Relaxed structures from a DFT study of these cases:
- a regular As-As bond with added F near the interface of Al2O3 on As-terminated In0.5Ga0.5As(001)
- a regular As-As bond near the interface of Al2O3 on As-terminated In0.5Ga0.5As(001)

They can include metastable forms and reference structures, such as a clean host or a free molecule. Learned potentials proposed many of the starting structures, and made any amorphous part.

A periodic cell (Al58As56FGa24H4In24O81, net moment 1 μB), relaxed in HSE06:
248
Lattice="11.849 0 0 0 11.7451 0 -0.5169 -0.4714 31.2563" pbc="T T T"
As 0.887 0.734 0.215
As 7.955 2.059 0.226
As 4.144 4.706 0.183
As 8.16 7.712 0.281
As 10.667 4.825 0.404
H 5.223 5.762 0.366
As 0.662 6.496 0.486
As 9.603 9.686 0.646
As 3.96 9.866 0.639
In 0.003 2.788 1.604
In 5.742 2.959 1.648
In 5.984 8.642 1.709
Ga 2.598 11.647 1.702
Ga 8.535 0.003 1.764
Ga 2.587 5.646 1.884
Ga 9.036 5.915 1.89
In 11.674 8.596 1.898
As 4.156 1.355 2.98
As 10.104 1.408 3.09
As 7.392 4.415 3.11
As 4.127 7.228 3.094
As 1.415 10.126 3.273
As 7.306 10.22 3.301
As 1.501 4.059 3.364
As 10.166 7.269 3.542
Ga 8.729 2.839 4.605
In 5.738 5.802 4.646
In 5.622 -0.008 4.727
Ga 2.816 8.655 4.699
In 11.591 11.634 4.652
In -0.075 5.618 4.771
Ga 8.705 8.771 4.811
Ga 3.011 2.644 4.869
F 4.314 1.457 5.967
As 7.399 1.38 6.098
As 1.353 1.304 6.152
As 10.046 4.263 6.167
As 4.191 4.391 6.188
As 1.439 7.213 6.172
As 7.302 7.258 6.167
As 4.14 10.12 6.156
As 10.092 10.199 6.227
Ga 8.716 -0.058 7.624
In 5.722 2.78 7.575
In 11.655 2.797 7.632
Ga 2.8 5.793 7.646
Ga 8.67 5.758 7.622
Ga 2.778 11.627 7.609
In 5.728 8.705 7.672
In 11.691 8.684 7.657
As 4.151 1.339 9.122
As 10.077 1.35 9.121
As 1.418 4.293 9.073
As 7.314 4.281 9.088
As 4.149 7.215 9.13
As 10.049 7.22 9.094
As 1.433 10.152 9.124
As 7.343 10.209 9.092
Ga 8.712 2.845 10.54
In 5.756 -0.104 10.611
In 11.672 -0.129 10.576
Ga 2.784 2.823 10.551
In 5.721 5.73 10.589
In 11.631 5.717 10.553
Ga 2.772 8.653 10.584
Ga 8.694 8.727 10.567
As 1.384 1.403 12.015
As 7.364 1.42 12.042
As 1.359 7.183 12.026
As 7.303 7.241 12.02
As 4.195 10.078 12.019
As 10.08 4.229 12.065
As 4.129 4.259 12.081
As 10.083 10.174 12.064
Ga 2.796 -0.135 13.323
Ga 8.657 5.729 13.418
Ga 8.759 -0.011 13.497
Ga 2.673 5.689 13.503
In -0.19 8.663 13.531
In -0.172 2.805 13.616
In 5.789 2.85 13.573
In 5.752 8.649 13.611
As 4.137 1.263 14.817
As 1.432 10.258 14.837
As 9.97 7.15 14.897
As 7.406 10.277 14.91
As 4.011 7.132 14.961
As 7.312 4.431 15.07
As 10.131 1.35 15.159
As 1.38 4.262 15.159
Ga 8.785 8.794 16.331
Ga 2.846 8.87 16.306
In 5.622 -0.195 16.38
Ga 2.772 2.541 16.427
Ga 8.699 2.94 16.472
In 11.524 5.796 16.501
In -0.084 -0.222 16.618
In 5.512 5.723 16.592
As 0.739 7.989 17.514
As 6.575 7.977 17.526
H 8.427 0.33 17.732
As 2.128 0.584 17.798
As 7.318 1.366 17.762
As 4.567 3.506 17.777
As 10.645 9.484 17.934
As 4.688 9.611 17.889
As 9.989 4.5 18.253
H 1.062 7.697 18.966
Al 3 3.937 19.454
O 9.575 -0.252 19.753
O 1.399 4.644 19.769
O 6.872 5.883 19.84
Al -0.174 3.725 19.871
Al 6.906 7.825 19.919
O -0.017 1.937 19.978
Al 8.628 5.696 19.98
Al 1.56 1.032 20.095
Al 7.455 1.723 20.186
O 6.927 9.591 20.215
O 4.487 0.336 20.335
O 8.767 7.467 20.408
Al 10.385 1.031 20.508
O 9.121 2.317 20.529
Al 8.308 10.655 20.528
O 3.812 5.146 20.58
Al 5.594 10.795 20.603
O 2.735 2.489 20.69
O 6.091 2.774 20.716
Al 4.494 1.948 20.768
O 7.095 0.149 20.936
Al 5.467 5.727 20.886
Al 2.122 5.82 21.06
O 5.44 7.491 21.101
O 1.121 -0.144 21.293
O 2.62 7.5 21.422
O 11.138 3.843 21.598
O 8.736 4.938 21.608
O 0.383 6.365 21.619
Al 9.827 8.231 21.667
O -0.321 8.864 21.86
O 9.122 9.859 21.884
Al 9.328 3.303 22.02
Al 4.13 8.297 22.019
O 4.715 10.014 22.016
O 10.487 0.717 22.286
O 6.236 5.103 22.414
Al 1.07 7.829 22.405
Al 0.634 10.376 22.376
O 4.415 2.629 22.509
Al 6.176 3.303 22.466
O 1.981 4.738 22.513
Al 0.184 4.958 22.637
O 7.79 2.528 22.655
Al 2.704 3.164 22.71
Al 7.919 5.87 22.922
O 9.259 7.148 22.991
O 1.912 9.373 23.05
Al 9.725 10.833 23.225
Al 11.41 1.821 23.331
O 1.235 2.398 23.3
Al 4.782 10.951 23.578
O 10.099 2.974 23.674
O 4.088 7.698 23.726
O 5.883 0.718 23.761
O 11.396 10.707 23.828
O 8.457 -0.005 24.018
Al 7.462 1.456 24.018
O 3.529 0.483 24.12
O 1.226 7.274 24.107
O 7.075 7.013 24.245
O 6.113 3.125 24.32
O 11.438 5.144 24.323
Al 4.625 1.915 24.43
O 8.313 4.829 24.384
O 6.114 9.976 24.371
O 9.032 9.411 24.528
O 3.213 3.265 24.608
Al 8.791 7.69 24.627
Al 2.565 8.541 24.577
Al 5.377 7.152 24.783
Al 9.953 4.261 24.897
O 3.751 9.938 24.86
O -0.027 1.374 25.006
Al 7.693 10.42 24.955
Al 6.67 4.614 25.094
Al 1.53 2.365 25.195
O 5.096 5.448 25.262
Al 0.813 6.049 25.326
Al -0.13 -0.308 25.401
Al 3.013 -0.325 25.672
O 7.893 1.639 25.807
Al 3.585 4.578 25.798
O 2.471 5.873 25.945
O 1.347 10.708 25.95
O 9.563 6.955 25.961
Al 5.305 9.815 25.991
O 0.986 3.66 26.227
O 2.45 1.273 26.278
O 4.928 1.949 26.259
O 5.319 8.056 26.314
O 2.223 8.406 26.347
O 9.856 3.424 26.446
O 10.325 0.019 26.488
Al 9.517 1.638 26.601
O 7.093 10.221 26.592
Al 6.546 2.314 26.745
O 6.815 4.075 26.742
O 0.292 6.675 26.91
O 4.408 11.081 26.879
Al 10.584 7.516 27.24
O 11.14 9.214 27.279
O 3.496 3.825 27.445
Al 1.127 9.521 27.356
Al 3.492 2.007 27.527
Al 2.137 6.934 27.482
Al 1.107 3.63 27.964
Al 5.206 7.573 28.039
Al 10.617 10.792 27.989
Al 9.689 3.677 28.297
Al 6.757 4.81 28.341
O 3.829 6.494 28.256
Al 7.676 9.991 28.255
O 9.37 1.905 28.368
O 6.888 1.989 28.408
O 6.587 6.544 28.43
O 8.382 8.439 28.387
O 0.456 11.086 28.389
O 1.845 2.1 28.608
Al 4.747 11.206 28.636
O 11.352 4.07 28.669
O 1.675 5.266 28.692
O 1.767 8.404 28.695
O 9.036 11.088 28.706
O 8.46 4.879 28.758
O 10.328 6.724 28.826
O 4.698 9.106 28.775
O 4.442 1.308 28.897
Al 3.616 4.852 28.967
O 6.532 11.141 29.009
Al 8.432 6.829 29.089
Al 7.993 0.783 29.195
O 5.422 4.062 29.199
O 2.967 11 29.173
Al 1.541 0.434 29.347
Al -0.102 5.695 29.341
Al 3.067 9.24 29.548
Al 5.668 2.323 29.687
H 9.509 9.4 30.471
